Relaxed structures from a DFT study of a vacancy of Al in AlN (P63mc)

They can include metastable forms, forms that only their symmetry keeps from distorting, and reference structures, such as a clean host or a free molecule. Many lattices were held, and may come from another functional. Learned potentials proposed many of the starting structures, and made any amorphous part.

A supercell with the defect (79 Al and 80 N atoms, charge -3), relaxed in r2SCAN:
159
Lattice="-12.4285 0 0 6.2142 -5.3817 9.9579 -1.5536 13.4542 0" pbc="T T T"
Al -12.429 7.176 0
Al -9.317 7.159 0.001
Al -6.214 12.565 0.007
N -7.754 -0.894 1.909
N -4.661 -0.891 1.909
N -1.568 -0.891 1.91
N -9.308 1.806 1.909
N -6.212 1.795 1.897
N -3.11 1.799 1.9
N -0.013 1.808 1.912
N -10.875 4.482 1.902
N -7.756 4.488 1.894
N -4.662 4.483 1.885
N -1.563 4.489 1.899
N -9.317 7.161 1.901
N -6.21 7.176 1.884
N -3.114 7.164 1.893
N -0.001 7.168 1.904
N -10.871 9.845 1.907
N -1.557 9.846 1.907
N -7.768 9.865 1.898
N -4.661 9.868 1.897
N -10.875 -0.897 2.365
Al -10.874 0.898 2.478
Al -7.775 0.891 2.486
Al -4.661 0.898 2.488
Al -1.547 0.893 2.487
Al -9.315 3.587 2.484
Al -6.213 3.584 2.483
Al -3.109 3.588 2.486
Al -0.005 3.587 2.488
Al -10.875 6.274 2.489
Al -7.76 6.278 2.486
Al -4.664 6.275 2.485
Al -1.558 6.28 2.487
Al -9.324 8.965 2.483
Al -6.213 8.971 2.481
Al -3.106 8.966 2.48
Al 0 8.976 2.488
Al -10.876 11.657 2.478
Al -7.77 11.663 2.488
Al -4.658 11.665 2.488
Al -1.553 11.658 2.477
N -9.251 -1.838 4.419
N -6.2 -1.797 4.388
N -3.121 -1.795 4.388
N -0.071 -1.837 4.419
N -7.764 0.899 4.395
N -4.66 0.898 4.393
N -1.558 0.901 4.397
N 1.554 0.982 4.421
N -9.312 3.607 4.386
N -6.211 3.584 4.377
N -3.109 3.59 4.386
N -0.009 3.609 4.395
N -7.758 6.279 4.376
N -4.665 6.272 4.376
N -1.558 6.281 4.385
N 1.554 6.279 4.387
N -9.311 8.953 4.378
N -6.213 8.964 4.374
N -3.117 8.953 4.376
N 0 8.964 4.394
Al 1.554 -0.898 4.726
Al -7.755 -0.905 4.987
Al -4.661 -0.903 4.986
Al -1.566 -0.904 4.986
Al -9.317 1.812 4.985
Al -6.215 1.795 4.983
Al -3.108 1.797 4.984
Al -0.003 1.81 4.985
Al -7.759 4.492 4.984
Al -4.666 4.487 4.985
Al -1.561 4.494 4.988
Al 1.558 4.488 4.984
Al -9.311 7.171 4.983
Al -6.212 7.177 5.001
Al -3.118 7.173 4.984
Al -0.001 7.174 4.985
Al -7.765 9.859 4.98
Al -4.662 9.861 4.98
Al -1.568 9.853 4.984
Al 1.567 9.853 4.986
N 1.554 -0.896 6.796
N -6.223 -3.592 6.859
N -3.097 -3.591 6.859
N 0 -3.603 6.883
N 3.107 -3.603 6.884
N -7.756 -0.893 6.885
N -4.66 -0.904 6.887
N -1.565 -0.892 6.884
N -6.21 1.79 6.88
N -3.112 1.796 6.881
N -0.011 1.806 6.886
N 3.119 1.804 6.883
N -7.757 4.477 6.861
N -4.667 4.475 6.861
N -1.561 4.489 6.886
N 1.558 4.488 6.884
N -9.322 7.179 6.861
N -6.213 7.176 6.873
N -3.107 7.18 6.861
N -0.001 7.168 6.879
Al 0.016 -1.788 7.417
Al 3.091 -1.788 7.419
Al 1.556 0.88 7.417
Al -6.213 -1.815 7.487
Al -3.108 -1.814 7.487
Al -7.765 0.897 7.471
Al -4.661 0.89 7.476
Al -1.557 0.898 7.47
Al -6.213 3.596 7.477
Al -3.123 3.598 7.489
Al 0 3.598 7.476
Al 3.123 3.6 7.487
Al -7.753 6.285 7.543
Al -4.674 6.285 7.543
Al -1.57 6.289 7.49
Al 1.569 6.288 7.487
Al -6.214 8.956 7.54
Al -3.117 8.962 7.476
Al 0 8.963 7.471
Al 3.118 8.961 7.476
N -4.661 -4.272 9.323
N 0.009 -1.794 9.343
N 3.099 -1.789 9.345
N 1.548 0.885 9.341
N -4.484 6.17 9.325
N 4.486 6.173 9.326
N -1.545 -4.479 9.371
N 1.554 -4.476 9.372
N 4.652 -4.476 9.372
N -6.243 -1.765 9.38
N -3.078 -1.764 9.379
N -4.661 0.885 9.374
N -1.541 0.897 9.368
N 4.656 0.899 9.371
N -3.093 3.544 9.379
N -6.214 3.568 9.37
N 0.002 3.596 9.371
N 3.092 3.552 9.378
N -1.524 6.291 9.38
N 1.525 6.294 9.378
Al -0.006 -3.588 9.946
Al 3.113 -3.585 9.947
Al -1.537 -0.896 9.947
Al 1.551 -0.901 9.935
Al 4.648 -0.894 9.949
Al 0.008 1.8 9.94
Al 3.096 1.784 9.947
Al 1.568 4.502 9.95
Al -6.188 -3.604 9.954
Al -3.132 -3.605 9.953
Al -4.662 -0.92 9.953
Al -4.663 4.511 9.953
Al -1.567 4.496 9.95
Al 4.663 4.513 9.952
Al -3.141 7.16 9.954
Al 3.141 7.162 9.953
